Relaxed structures from a DFT study of N on W's site in free-standing monolayer WSi2N4

They can include metastable forms and reference structures, such as a clean host or a free molecule. Learned potentials proposed many of the starting structures, and made any amorphous part.

A slab (N145Si72W35, net moment 1 μB), relaxed in HSE06:
252
Lattice="17.3367 0 0 -8.6683 15.014 0 0 0 23" pbc="T T F"
N 4.331 0.83 8.039
N 7.224 0.833 8.031
N 10.113 0.833 8.032
N 13.003 0.827 8.038
N 2.887 3.328 8.039
N 5.779 3.334 8.031
N 8.668 3.336 8.03
N 11.557 3.334 8.03
N 14.445 3.326 8.039
N -1.444 5.83 8.023
N 1.438 5.825 8.027
N 4.332 5.835 8.031
N 7.223 5.838 8.031
N 10.112 5.839 8.031
N 13.002 5.837 8.03
N -2.888 8.338 8.026
N -0.002 8.336 8.025
N 2.884 8.333 8.027
N 5.779 8.34 8.033
N 8.668 8.342 8.032
N 11.557 8.342 8.033
N -4.327 10.838 8.027
N -1.441 10.84 8.025
N 1.441 10.838 8.025
N 4.324 10.831 8.026
N 7.225 10.847 8.047
N 10.112 10.847 8.045
N -5.761 13.333 7.997
N -2.882 13.343 8.027
N 0.001 13.344 8.03
N 2.883 13.341 8.033
N 5.751 13.322 7.979
N 8.671 13.346 8.042
N 1.435 0.819 8.088
N 15.889 0.806 8.082
N -0.005 3.285 8.121
Si 2.887 1.658 8.538
Si 5.779 1.665 8.524
Si 8.669 1.667 8.524
Si 11.558 1.665 8.525
Si 14.444 1.655 8.542
Si -1.454 4.165 8.526
Si 1.446 4.16 8.53
Si 4.336 4.167 8.525
Si 7.224 4.17 8.524
Si 10.112 4.17 8.523
Si 12.998 4.168 8.524
Si -2.891 6.672 8.518
Si -0.002 6.671 8.519
Si 2.886 6.667 8.52
Si 5.779 6.672 8.524
Si 8.668 6.675 8.524
Si 11.556 6.675 8.524
Si -4.333 9.174 8.523
Si -1.445 9.174 8.52
Si 1.442 9.172 8.52
Si 4.33 9.168 8.523
Si 7.224 9.178 8.528
Si 10.111 9.18 8.527
Si -5.77 11.678 8.52
Si -2.885 11.675 8.519
Si 0 11.675 8.521
Si 2.884 11.671 8.52
Si 5.766 11.671 8.518
Si 8.67 11.689 8.547
Si 7.201 14.133 8.548
Si -4.332 14.168 8.521
Si -1.442 14.178 8.524
Si 1.444 14.178 8.526
Si 4.334 14.166 8.522
Si -0.013 1.605 8.589
Si -7.207 14.149 8.571
N 7.074 14.045 10.231
N 2.888 1.673 10.272
N 5.787 1.67 10.257
N 8.672 1.671 10.258
N 11.562 1.673 10.259
N 14.459 1.661 10.271
N -1.468 4.23 10.255
N 1.457 4.205 10.26
N 4.341 4.174 10.259
N 7.226 4.173 10.258
N 10.111 4.173 10.257
N 12.994 4.177 10.258
N -2.897 6.691 10.253
N -0.001 6.689 10.254
N 2.89 6.68 10.255
N 5.781 6.674 10.258
N 8.668 6.677 10.258
N 11.553 6.679 10.258
N -4.333 9.177 10.257
N -1.443 9.179 10.254
N 1.442 9.176 10.255
N 4.327 9.168 10.257
N 7.227 9.181 10.26
N 10.107 9.185 10.26
N -5.751 11.668 10.259
N -2.875 11.674 10.253
N 0.001 11.677 10.255
N 2.876 11.671 10.254
N 5.741 11.653 10.26
N 8.673 11.734 10.281
N -7.101 14.113 10.26
N -4.306 14.174 10.259
N -1.436 14.181 10.258
N 1.446 14.182 10.259
N 4.324 14.176 10.264
N 0.002 1.692 10.394
W 5.794 0.003 11.5
W 8.673 0.002 11.5
W 11.558 0.004 11.5
N -0.451 0.836 11.501
W 4.346 2.5 11.501
W 7.229 2.505 11.5
W 10.115 2.506 11.5
W 13.004 2.506 11.5
W -1.467 2.622 11.501
W 1.497 2.576 11.501
W -0.006 5.041 11.501
W 2.9 5.025 11.501
W 5.784 5.009 11.5
W 8.669 5.009 11.5
W 11.551 5.011 11.5
W 14.423 5.041 11.501
W -4.34 7.518 11.5
W -1.448 7.521 11.5
W 1.445 7.517 11.5
W 4.334 7.508 11.5
W 7.225 7.513 11.5
W 10.109 7.516 11.5
W -5.777 10.008 11.5
W -2.885 10.011 11.5
W 0 10.012 11.5
W 2.883 10.007 11.5
W 5.771 9.997 11.5
W 8.668 10.038 11.5
W -4.308 12.504 11.5
W -1.437 12.511 11.5
W 1.441 12.511 11.5
W 4.309 12.501 11.5
W 7.155 12.537 11.5
W -7.162 12.553 11.5
W -5.769 14.979 11.501
W 5.804 14.978 11.5
N 0.002 1.691 12.609
N 2.888 1.673 12.73
N 5.788 1.67 12.743
N 8.672 1.671 12.743
N 11.562 1.673 12.742
N 14.459 1.661 12.73
N -1.468 4.23 12.746
N 1.457 4.205 12.742
N 4.341 4.174 12.742
N 7.226 4.173 12.743
N 10.111 4.174 12.743
N 12.994 4.177 12.743
N -2.897 6.692 12.747
N -0.001 6.689 12.747
N 2.89 6.68 12.746
N 5.781 6.675 12.742
N 8.668 6.677 12.742
N 11.553 6.679 12.742
N -4.333 9.178 12.743
N -1.443 9.179 12.746
N 1.442 9.176 12.746
N 4.327 9.168 12.743
N 7.227 9.181 12.74
N 10.107 9.185 12.74
N -5.751 11.668 12.741
N -2.875 11.674 12.747
N 0.001 11.677 12.745
N 2.876 11.671 12.746
N 5.741 11.653 12.74
N 8.673 11.734 12.719
N -7.102 14.114 12.74
N -4.306 14.173 12.742
N -1.435 14.181 12.743
N 1.446 14.182 12.741
N 4.324 14.176 12.736
N 7.075 14.046 12.769
Si -0.012 1.605 14.413
Si -7.207 14.149 14.43
Si 2.887 1.658 14.464
Si 5.779 1.665 14.477
Si 8.669 1.667 14.476
Si 11.558 1.665 14.476
Si 14.444 1.655 14.459
Si -1.454 4.165 14.476
Si 1.447 4.161 14.472
Si 4.336 4.167 14.476
Si 7.224 4.17 14.477
Si 10.112 4.171 14.477
Si 12.998 4.169 14.477
Si -2.891 6.673 14.482
Si -0.002 6.671 14.482
Si 2.887 6.668 14.481
Si 5.779 6.673 14.476
Si 8.668 6.676 14.476
Si 11.555 6.675 14.476
Si -4.333 9.175 14.477
Si -1.445 9.175 14.481
Si 1.442 9.172 14.48
Si 4.33 9.169 14.477
Si 7.224 9.179 14.472
Si 10.111 9.18 14.473
Si -5.77 11.678 14.481
Si -2.885 11.675 14.481
Si 0 11.676 14.479
Si 2.884 11.671 14.48
Si 5.766 11.672 14.482
Si 8.67 11.689 14.453
Si 7.201 14.134 14.452
Si -4.332 14.168 14.479
Si -1.442 14.178 14.476
Si 1.444 14.178 14.474
Si 4.334 14.166 14.478
N 1.436 0.819 14.914
N 15.889 0.806 14.919
N -0.004 3.285 14.882
N 4.331 0.83 14.962
N 7.225 0.833 14.97
N 10.114 0.833 14.968
N 13.003 0.827 14.963
N 2.888 3.328 14.963
N 5.779 3.334 14.97
N 8.668 3.336 14.97
N 11.556 3.334 14.97
N 14.445 3.326 14.962
N -1.444 5.831 14.978
N 1.438 5.826 14.975
N 4.333 5.835 14.97
N 7.223 5.838 14.969
N 10.112 5.839 14.969
N 13.001 5.837 14.97
N -2.888 8.339 14.974
N -0.002 8.337 14.975
N 2.884 8.334 14.973
N 5.779 8.34 14.967
N 8.668 8.343 14.968
N 11.556 8.343 14.967
N -4.327 10.838 14.974
N -1.441 10.84 14.976
N 1.441 10.838 14.975
N 4.324 10.831 14.974
N 7.225 10.847 14.953
N 10.112 10.848 14.955
N -5.761 13.333 15.004
N -2.881 13.343 14.973
N 0.002 13.344 14.97
N 2.883 13.341 14.967
N 5.752 13.322 15.021
N 8.671 13.346 14.958

A slab (N145Si72W35, charge -1), relaxed in r2SCAN+rVV10:
252
Lattice="17.354 0 0 -8.677 15.029 0 0 0 23" pbc="T T F"
N 4.336 0.829 8.026
N 7.229 0.833 8.02
N 10.121 0.834 8.018
N 13.015 0.831 8.02
N 2.893 3.33 8.026
N 5.785 3.337 8.018
N 8.676 3.339 8.019
N 11.569 3.338 8.019
N 14.463 3.334 8.023
N -1.44 5.832 8.014
N 1.445 5.837 8.01
N 4.339 5.843 8.018
N 7.231 5.845 8.019
N 10.123 5.844 8.019
N 13.017 5.842 8.017
N -2.887 8.343 8.014
N 0.002 8.346 8.013
N 2.891 8.348 8.014
N 11.57 8.348 8.02
N 5.785 8.35 8.02
N 8.677 8.35 8.02
N -4.328 10.843 8.014
N -1.442 10.85 8.013
N 1.444 10.852 8.013
N 4.333 10.85 8.013
N 7.232 10.857 8.028
N 10.123 10.855 8.029
N -5.759 13.336 7.967
N -2.886 13.354 8.02
N -0.001 13.358 8.017
N 2.885 13.356 8.013
N 5.772 13.35 7.993
N 8.677 13.358 8.03
N 1.448 0.81 8.063
N 15.915 0.822 8.073
N 0.004 3.29 8.105
Si 2.891 1.656 8.537
Si 5.781 1.665 8.519
Si 8.676 1.668 8.518
Si 11.57 1.666 8.519
Si 14.461 1.66 8.532
Si -1.449 4.162 8.528
Si 1.452 4.168 8.52
Si 4.34 4.172 8.518
Si 7.231 4.174 8.518
Si 10.123 4.174 8.518
Si 13.016 4.171 8.52
Si -2.889 6.674 8.513
Si 0.001 6.677 8.512
Si 2.892 6.68 8.512
Si 5.786 6.682 8.518
Si 8.677 6.682 8.518
Si 11.57 6.679 8.518
Si -4.334 9.179 8.517
Si -1.444 9.182 8.514
Si 1.446 9.185 8.514
Si 4.338 9.186 8.517
Si 7.232 9.191 8.521
Si 10.123 9.189 8.521
Si -5.775 11.684 8.513
Si -2.888 11.684 8.513
Si 0.001 11.688 8.515
Si 2.89 11.689 8.513
Si 5.779 11.693 8.517
Si 8.677 11.7 8.539
Si -7.211 14.152 8.546
Si -4.341 14.18 8.515
Si -1.446 14.191 8.519
Si 1.446 14.192 8.517
Si 4.34 14.185 8.519
Si 0.01 1.607 8.588
Si 7.221 14.168 8.581
N 8.672 1.671 10.249
N 11.557 1.67 10.249
N 1.465 4.236 10.246
N 4.345 4.18 10.25
N 7.231 4.177 10.249
N 10.119 4.178 10.25
N -2.893 6.688 10.246
N 0 6.696 10.245
N 2.898 6.699 10.245
N 5.787 6.685 10.25
N 8.677 6.683 10.25
N 11.567 6.682 10.25
N -4.332 9.179 10.248
N -1.443 9.187 10.247
N 1.445 9.19 10.246
N 4.337 9.189 10.249
N -2.881 11.683 10.245
N -0.001 11.689 10.247
N 2.881 11.687 10.245
N 5.763 11.682 10.249
N -7.086 14.077 10.225
N 1.438 14.194 10.248
N 4.316 14.191 10.248
N 2.876 1.664 10.263
N 5.779 1.674 10.25
N 14.442 1.677 10.255
N -1.459 4.206 10.253
N 13.009 4.183 10.25
N 7.233 9.192 10.251
N 10.121 9.188 10.252
N -5.755 11.666 10.251
N 8.679 11.728 10.267
N 7.15 14.147 10.268
N -4.327 14.188 10.254
N -1.447 14.195 10.25
N -0.001 1.686 10.381
W 5.783 0.003 11.5
W 8.673 0.001 11.501
W 11.56 0 11.501
N 0.478 0.803 11.5
W 4.335 2.506 11.5
W 7.227 2.507 11.5
W 10.116 2.507 11.501
W 13 2.505 11.501
W 1.46 2.624 11.5
W 15.845 2.554 11.5
W -2.901 5.03 11.501
W 0.003 5.044 11.5
W 2.913 5.045 11.5
W 5.789 5.015 11.501
W 8.676 5.013 11.501
W 11.564 5.014 11.501
W -4.339 7.516 11.501
W -1.447 7.524 11.501
W 1.448 7.529 11.501
W 4.343 7.527 11.501
W 7.233 7.523 11.501
W 10.121 7.52 11.501
W -5.779 10.01 11.5
W -2.887 10.018 11.501
W 0 10.023 11.501
W 2.889 10.024 11.501
W 5.785 10.023 11.501
W 8.676 10.043 11.501
W -7.188 12.543 11.5
W -4.318 12.514 11.5
W -1.443 12.523 11.501
W 1.442 12.524 11.501
W 4.322 12.521 11.501
W 7.187 12.577 11.501
W -5.816 14.984 11.5
W 5.788 15.021 11.501
N -0.001 1.685 12.62
N 2.876 1.664 12.737
N 14.442 1.677 12.746
N -1.459 4.206 12.748
N 10.121 9.188 12.75
N -5.755 11.666 12.75
N 8.679 11.729 12.734
N 7.15 14.147 12.733
N -4.327 14.188 12.746
N 5.779 1.674 12.75
N 8.672 1.671 12.752
N 11.557 1.67 12.752
N 1.465 4.236 12.754
N 4.345 4.18 12.751
N 7.231 4.177 12.752
N 10.119 4.178 12.752
N 13.009 4.183 12.751
N -2.893 6.688 12.756
N 0 6.696 12.756
N 2.898 6.699 12.756
N 5.787 6.685 12.752
N 8.677 6.683 12.751
N 11.567 6.682 12.752
N -4.332 9.179 12.753
N -1.444 9.187 12.755
N 1.445 9.19 12.755
N 4.337 9.189 12.753
N 7.233 9.192 12.75
N -2.881 11.683 12.755
N -0.001 11.689 12.754
N 2.881 11.687 12.756
N 5.763 11.682 12.753
N -7.086 14.077 12.775
N -1.447 14.195 12.751
N 1.438 14.194 12.753
N 4.316 14.191 12.753
Si 0.01 1.607 14.412
Si 7.221 14.168 14.42
Si 2.891 1.656 14.463
Si 5.782 1.665 14.482
Si 8.676 1.668 14.483
Si 11.57 1.666 14.483
Si 14.461 1.66 14.469
Si -1.449 4.162 14.473
Si 1.452 4.168 14.481
Si 4.34 4.172 14.483
Si 7.231 4.174 14.484
Si 10.123 4.174 14.483
Si 13.016 4.171 14.482
Si -2.889 6.674 14.488
Si 0.001 6.677 14.489
Si 2.892 6.68 14.489
Si 5.786 6.682 14.483
Si 8.677 6.682 14.483
Si 11.57 6.679 14.483
Si -4.335 9.179 14.484
Si -1.444 9.182 14.488
Si 1.446 9.185 14.488
Si 4.338 9.186 14.485
Si 7.232 9.191 14.481
Si 10.123 9.188 14.48
Si -5.775 11.684 14.487
Si -2.888 11.684 14.487
Si 0.001 11.688 14.487
Si 2.89 11.689 14.489
Si 5.779 11.693 14.484
Si 8.677 11.7 14.462
Si -7.211 14.152 14.454
Si -4.34 14.18 14.485
Si -1.446 14.191 14.482
Si 1.446 14.192 14.485
Si 4.34 14.185 14.482
N 1.448 0.81 14.937
N 15.915 0.822 14.927
N 0.004 3.29 14.895
N 4.336 0.829 14.974
N 7.229 0.834 14.981
N 10.121 0.834 14.984
N 13.015 0.831 14.981
N 2.893 3.33 14.974
N 5.785 3.337 14.982
N 8.676 3.339 14.983
N 11.569 3.338 14.982
N 14.463 3.334 14.979
N -1.44 5.832 14.987
N 1.445 5.837 14.991
N 4.339 5.843 14.983
N 7.231 5.844 14.982
N 10.123 5.844 14.982
N 13.017 5.842 14.984
N -2.887 8.343 14.987
N 0.002 8.346 14.988
N 2.891 8.348 14.988
N 11.57 8.348 14.981
N 5.785 8.35 14.981
N 8.677 8.35 14.982
N -4.328 10.843 14.987
N -1.442 10.85 14.988
N 1.443 10.852 14.988
N 4.333 10.85 14.989
N 7.232 10.857 14.973
N 10.123 10.855 14.972
N -5.759 13.336 15.033
N -2.886 13.354 14.981
N -0.002 13.358 14.984
N 2.885 13.356 14.989
N 5.772 13.35 15.008
N 8.677 13.358 14.97

A slab (N145Si72W35, charge -1), relaxed in r2SCAN+rVV10:
252
Lattice="17.354 0 0 -8.677 15.029 0 0 0 23" pbc="T T F"
N 1.469 0.848 7.957
N 4.344 0.837 8.031
N 7.233 0.836 8.028
N 10.124 0.833 8.025
N 13.02 0.83 8.029
N 15.914 0.823 8.023
N 2.897 3.344 8.031
N 5.787 3.341 8.029
N 8.679 3.34 8.025
N 11.571 3.337 8.023
N 14.464 3.331 8.028
N -1.447 5.833 8.031
N 1.444 5.835 8.032
N 4.34 5.846 8.028
N 7.232 5.846 8.025
N 10.123 5.845 8.022
N 13.015 5.841 8.022
N -2.897 8.347 8.023
N -0.006 8.342 8.023
N 2.886 8.344 8.024
N 5.783 8.351 8.025
N 8.675 8.352 8.023
N 11.566 8.351 8.022
N 1.435 10.848 8.019
N 4.326 10.846 8.015
N -4.349 10.86 8.031
N -1.455 10.852 8.023
N 7.229 10.861 8.029
N 10.117 10.861 8.029
N 5.762 13.346 7.984
N -2.901 13.362 8.033
N -0.008 13.357 8.024
N 2.879 13.352 8.015
N 8.67 13.37 8.023
N 0.001 3.325 8.054
N -5.797 13.367 8.054
Si 0.015 1.645 8.469
Si 2.903 1.676 8.535
Si 5.79 1.672 8.53
Si 8.681 1.669 8.526
Si 11.575 1.665 8.524
Si 14.47 1.659 8.54
Si -1.451 4.163 8.541
Si 1.452 4.169 8.544
Si 4.343 4.178 8.53
Si 7.235 4.177 8.526
Si 10.127 4.174 8.523
Si 13.018 4.168 8.523
Si -2.894 6.675 8.523
Si -0.003 6.673 8.528
Si 2.891 6.677 8.527
Si 5.786 6.683 8.526
Si 8.678 6.683 8.523
Si 11.569 6.68 8.521
Si -4.344 9.185 8.523
Si -1.451 9.181 8.523
Si 1.44 9.18 8.522
Si 4.333 9.183 8.523
Si 7.229 9.192 8.524
Si 10.119 9.19 8.523
Si -5.797 11.691 8.541
Si -2.899 11.69 8.528
Si -0.007 11.686 8.522
Si 2.883 11.684 8.517
Si 5.772 11.69 8.52
Si 8.671 11.702 8.54
Si -7.245 14.22 8.469
Si -4.341 14.201 8.544
Si -1.45 14.194 8.527
Si 1.442 14.19 8.523
Si 4.332 14.183 8.52
Si 7.201 14.177 8.562
N 0.127 1.537 10.236
N 2.877 11.68 10.248
N 5.76 11.674 10.249
N 7.129 14.136 10.25
N 4.313 14.181 10.249
N -7.283 14.37 10.236
N 2.908 1.679 10.264
N 5.79 1.674 10.261
N 8.681 1.672 10.256
N 11.574 1.667 10.254
N 14.497 1.656 10.263
N -1.43 4.151 10.267
N 1.453 4.172 10.272
N 4.345 4.177 10.261
N 7.236 4.178 10.257
N 10.129 4.176 10.254
N 13.024 4.169 10.253
N -2.89 6.676 10.253
N 0 6.677 10.257
N 2.893 6.679 10.258
N 5.788 6.682 10.256
N 8.681 6.684 10.254
N 11.572 6.681 10.252
N -4.34 9.188 10.253
N -1.449 9.183 10.254
N 1.44 9.18 10.254
N 4.333 9.18 10.254
N 7.231 9.19 10.254
N 10.123 9.195 10.253
N -5.798 11.715 10.268
N -2.894 11.691 10.257
N -0.006 11.686 10.254
N 8.683 11.728 10.263
N -4.337 14.201 10.272
N -1.447 14.195 10.258
N 1.439 14.191 10.254
N 0.636 0.367 10.949
W 5.791 0.005 11.512
W 8.678 0 11.507
W -1.41 2.473 11.534
W 1.439 2.511 11.544
W 4.344 2.508 11.512
W 7.237 2.508 11.509
W 10.131 2.505 11.505
W 13.035 2.492 11.501
W -2.885 5.001 11.503
W 0.005 5.01 11.512
W 2.9 5.013 11.512
W 5.791 5.013 11.509
W 8.683 5.013 11.505
W 11.577 5.008 11.503
W -4.337 7.515 11.503
W -1.447 7.513 11.506
W 1.445 7.514 11.508
W 4.339 7.516 11.507
W 7.235 7.522 11.505
W 10.126 7.522 11.503
W -5.788 10.03 11.503
W -2.894 10.02 11.506
W -0.004 10.017 11.506
W 2.886 10.016 11.505
W 5.781 10.018 11.503
W 8.676 10.042 11.502
W -4.336 12.529 11.512
W -1.447 12.524 11.508
W 1.44 12.52 11.505
W 4.319 12.513 11.503
W -7.24 12.571 11.534
W 7.199 12.559 11.505
W -5.783 15.02 11.544
W 2.889 15.027 11.503
W 5.799 14.984 11.505
N 7.146 14.145 12.731
N 2.886 1.666 12.771
N 5.791 1.676 12.762
N 8.683 1.672 12.757
N 11.576 1.669 12.753
N 14.491 1.665 12.751
N 0.01 1.831 12.791
N -1.444 4.175 12.757
N 1.456 4.192 12.767
N 4.347 4.178 12.762
N 7.238 4.179 12.758
N 10.13 4.177 12.755
N 13.023 4.169 12.751
N -2.892 6.677 12.753
N 0 6.681 12.759
N 2.895 6.683 12.759
N 5.79 6.684 12.757
N 8.682 6.685 12.755
N 11.572 6.681 12.753
N -4.341 9.186 12.753
N -1.449 9.183 12.756
N 1.442 9.183 12.758
N 4.335 9.183 12.756
N 7.233 9.191 12.753
N 10.122 9.194 12.752
N -5.783 11.691 12.757
N -2.891 11.688 12.759
N -0.004 11.686 12.758
N 2.879 11.682 12.76
N 5.762 11.675 12.756
N 8.687 11.717 12.751
N -7.087 14.122 12.79
N -4.318 14.194 12.767
N -1.442 14.195 12.759
N 1.443 14.192 12.756
N 4.315 14.182 12.755
Si 7.233 14.195 14.427
Si 0.008 1.68 14.467
Si 2.886 1.666 14.509
Si 5.788 1.671 14.495
Si 8.684 1.67 14.489
Si 11.58 1.667 14.484
Si 14.48 1.66 14.483
Si -1.433 4.17 14.499
Si 1.441 4.176 14.509
Si 4.341 4.177 14.495
Si 7.236 4.178 14.491
Si 10.13 4.175 14.487
Si 13.025 4.17 14.484
Si -2.891 6.678 14.485
Si 0.001 6.68 14.493
Si 2.895 6.683 14.492
Si 5.788 6.685 14.489
Si 8.681 6.686 14.487
Si 11.572 6.681 14.485
Si -4.34 9.187 14.486
Si -1.447 9.184 14.489
Si 1.446 9.185 14.491
Si 4.34 9.19 14.489
Si 7.234 9.196 14.484
Si 10.123 9.195 14.484
Si -5.783 11.703 14.499
Si -2.892 11.69 14.493
Si 0 11.689 14.491
Si 2.892 11.689 14.493
Si 5.783 11.699 14.486
Si 8.678 11.71 14.483
Si -7.218 14.196 14.467
Si -4.34 14.189 14.51
Si -1.442 14.194 14.492
Si 1.451 14.192 14.489
Si 4.346 14.188 14.486
N 1.45 0.837 14.997
N 4.345 0.837 14.994
N 7.237 0.837 14.989
N 10.129 0.835 14.984
N 13.023 0.834 14.978
N 15.919 0.831 14.972
N 2.897 3.344 14.994
N 5.791 3.343 14.991
N 8.683 3.342 14.987
N 11.575 3.339 14.983
N 14.467 3.337 14.983
N 0.005 3.36 15.043
N -1.446 5.848 14.986
N 4.343 5.849 14.989
N 7.235 5.849 14.987
N 10.126 5.846 14.984
N 13.017 5.843 14.982
N 1.45 5.853 14.992
N -2.894 8.349 14.983
N -0.001 8.351 14.989
N 2.893 8.352 14.988
N 5.788 8.355 14.984
N 8.679 8.355 14.983
N 11.568 8.351 14.982
N -4.336 10.853 14.986
N -1.446 10.853 14.989
N 1.444 10.853 14.991
N 4.336 10.854 14.992
N 7.234 10.861 14.978
N 10.123 10.861 14.983
N -5.765 13.354 15.043
N -2.883 13.358 14.992
N 0.003 13.359 14.989
N 2.89 13.357 14.992
N 5.782 13.357 15.002
N 8.679 13.371 14.972

A slab (N145Si72W35, charge -1, net moment 2 μB), relaxed in r2SCAN+rVV10:
252
Lattice="17.354 0 0 -8.677 15.029 0 0 0 23" pbc="T T F"
N 1.467 0.847 7.955
N 4.343 0.836 8.035
N 7.232 0.836 8.033
N 10.124 0.833 8.032
N 13.02 0.83 8.037
N 15.91 0.823 8.02
N 2.895 3.344 8.035
N 5.787 3.341 8.033
N 8.678 3.34 8.031
N 11.571 3.337 8.029
N 14.464 3.331 8.036
N -1.447 5.836 8.033
N 1.443 5.835 8.039
N 4.339 5.845 8.033
N 7.232 5.846 8.031
N 10.123 5.845 8.029
N 13.015 5.841 8.029
N -2.897 8.347 8.028
N -0.006 8.343 8.029
N 2.886 8.343 8.03
N 5.784 8.351 8.032
N 8.675 8.352 8.029
N 11.566 8.351 8.028
N 1.436 10.848 8.026
N 4.327 10.846 8.026
N -4.347 10.858 8.032
N -1.454 10.853 8.029
N 7.229 10.861 8.037
N 10.117 10.861 8.035
N 5.757 13.343 7.977
N -2.902 13.362 8.038
N -0.008 13.357 8.03
N 2.879 13.353 8.026
N 8.668 13.367 8.019
N 0 3.326 8.056
N -5.797 13.367 8.054
Si 0.011 1.644 8.465
Si 2.9 1.675 8.534
Si 5.789 1.672 8.534
Si 8.681 1.67 8.531
Si 11.575 1.665 8.532
Si 14.471 1.658 8.547
Si -1.451 4.166 8.541
Si 1.45 4.168 8.549
Si 4.342 4.178 8.535
Si 7.234 4.177 8.531
Si 10.127 4.174 8.529
Si 13.018 4.169 8.53
Si -2.894 6.676 8.529
Si -0.003 6.674 8.533
Si 2.89 6.676 8.533
Si 5.786 6.683 8.531
Si 8.678 6.683 8.529
Si 11.569 6.68 8.527
Si -4.343 9.185 8.528
Si -1.451 9.182 8.528
Si 1.441 9.18 8.529
Si 4.333 9.182 8.53
Si 7.229 9.192 8.532
Si 10.119 9.19 8.529
Si -5.794 11.69 8.54
Si -2.899 11.689 8.532
Si -0.007 11.687 8.528
Si 2.884 11.684 8.526
Si 5.772 11.692 8.526
Si 8.671 11.703 8.546
Si -7.248 14.217 8.464
Si -4.342 14.201 8.548
Si -1.45 14.194 8.533
Si 1.442 14.191 8.53
Si 4.335 14.181 8.527
Si 7.198 14.175 8.56
N 0.118 1.533 10.232
N 7.117 14.129 10.236
N -7.29 14.365 10.231
N 14.499 1.648 10.273
N 2.904 1.677 10.265
N 5.788 1.673 10.266
N 8.68 1.672 10.262
N 11.576 1.669 10.262
N -1.429 4.161 10.267
N 1.451 4.168 10.278
N 4.343 4.176 10.266
N 7.235 4.177 10.262
N 10.128 4.175 10.26
N 13.024 4.169 10.26
N -2.89 6.677 10.259
N 0 6.678 10.262
N 2.893 6.677 10.264
N 5.788 6.681 10.262
N 8.68 6.684 10.26
N 11.572 6.681 10.258
N -4.339 9.188 10.259
N -1.448 9.183 10.26
N 1.441 9.18 10.26
N 4.333 9.179 10.261
N 7.233 9.191 10.261
N 10.122 9.195 10.259
N -5.788 11.712 10.266
N -2.893 11.691 10.262
N -0.006 11.687 10.26
N 2.877 11.681 10.257
N 5.763 11.678 10.259
N 8.676 11.733 10.272
N -4.342 14.202 10.277
N -1.448 14.196 10.263
N 1.439 14.192 10.261
N 4.318 14.182 10.26
N 0.609 0.351 10.926
W 5.788 0.005 11.517
W 8.677 0.001 11.513
W -1.4 2.493 11.538
W 1.44 2.501 11.545
W 4.341 2.507 11.516
W 7.235 2.508 11.514
W 10.131 2.505 11.511
W 13.037 2.493 11.509
W -2.886 5.003 11.509
W 0.005 5.011 11.518
W 2.898 5.01 11.517
W 5.79 5.012 11.514
W 8.683 5.013 11.511
W 11.576 5.008 11.509
W -4.337 7.515 11.509
W -1.446 7.514 11.512
W 1.445 7.513 11.514
W 4.339 7.515 11.513
W 7.235 7.521 11.511
W 10.125 7.522 11.509
W -5.787 10.028 11.509
W -2.893 10.02 11.511
W -0.004 10.017 11.512
W 2.886 10.015 11.512
W 5.781 10.019 11.51
W 8.677 10.044 11.508
W -4.335 12.528 11.517
W -1.448 12.524 11.513
W 1.439 12.521 11.512
W 4.32 12.514 11.51
W -7.218 12.571 11.537
W 7.203 12.56 11.513
W -5.791 15.025 11.545
W 2.89 15.027 11.51
W 5.801 14.987 11.513
N 2.885 1.666 12.777
N 5.789 1.675 12.767
N 8.682 1.672 12.763
N 11.577 1.67 12.759
N 14.49 1.652 12.756
N -0.002 1.816 12.794
N -1.444 4.183 12.767
N 1.455 4.185 12.771
N 4.345 4.176 12.767
N 7.237 4.178 12.764
N 10.129 4.176 12.761
N 13.023 4.169 12.758
N -2.892 6.678 12.759
N 0 6.682 12.765
N 2.894 6.681 12.764
N 5.789 6.683 12.763
N 8.681 6.685 12.76
N 11.572 6.681 12.759
N -4.34 9.186 12.759
N -1.448 9.183 12.763
N 1.442 9.182 12.764
N 4.335 9.182 12.762
N 7.235 9.192 12.758
N 10.122 9.194 12.757
N -5.776 11.688 12.766
N -2.891 11.688 12.765
N -0.005 11.687 12.764
N 2.879 11.682 12.765
N 5.765 11.679 12.76
N 8.675 11.723 12.755
N -7.106 14.119 12.794
N 7.134 14.138 12.761
N -4.325 14.197 12.77
N -1.444 14.196 12.764
N 1.442 14.193 12.762
N 4.32 14.183 12.76
Si 7.229 14.193 14.444
Si 0.002 1.672 14.474
Si 2.883 1.665 14.517
Si 5.786 1.67 14.5
Si 8.682 1.67 14.495
Si 11.579 1.667 14.49
Si 14.479 1.658 14.489
Si -1.435 4.17 14.508
Si 1.439 4.172 14.513
Si 4.339 4.175 14.5
Si 7.235 4.177 14.496
Si 10.129 4.175 14.493
Si 13.024 4.169 14.491
Si -2.891 6.678 14.492
Si 0 6.679 14.499
Si 2.893 6.681 14.497
Si 5.788 6.684 14.495
Si 8.68 6.685 14.493
Si 11.571 6.681 14.491
Si -4.34 9.187 14.492
Si -1.448 9.184 14.496
Si 1.445 9.185 14.497
Si 4.339 9.188 14.494
Si 7.233 9.195 14.49
Si 10.122 9.195 14.49
Si -5.783 11.702 14.507
Si -2.893 11.689 14.499
Si 0 11.689 14.497
Si 2.891 11.689 14.498
Si 5.782 11.701 14.496
Si 8.676 11.711 14.488
Si -7.228 14.195 14.473
Si -4.344 14.189 14.513
Si -1.444 14.194 14.497
Si 1.449 14.193 14.494
Si 4.347 14.186 14.496
N 1.448 0.836 15.004
N 4.343 0.837 14.999
N 7.235 0.836 14.994
N 10.128 0.836 14.99
N 13.021 0.833 14.985
N 15.914 0.831 14.99
N 2.896 3.343 14.999
N 5.789 3.343 14.996
N 8.682 3.342 14.992
N 11.574 3.339 14.989
N 14.466 3.336 14.988
N 0.003 3.356 15.045
N -1.447 5.848 14.995
N 4.342 5.848 14.994
N 7.235 5.848 14.992
N 10.125 5.846 14.99
N 13.016 5.843 14.988
N 1.449 5.85 14.996
N -2.894 8.349 14.99
N -0.002 8.35 14.995
N 2.893 8.351 14.994
N 5.787 8.353 14.99
N 8.678 8.354 14.989
N 11.568 8.351 14.988
N -4.336 10.852 14.994
N -1.446 10.853 14.995
N 1.443 10.853 14.997
N 4.335 10.852 14.994
N 7.232 10.86 14.984
N 10.122 10.86 14.987
N -5.769 13.354 15.044
N -2.886 13.359 14.996
N 0.001 13.359 14.994
N 2.888 13.357 14.995
N 5.775 13.353 15.025
N 8.676 13.366 14.99
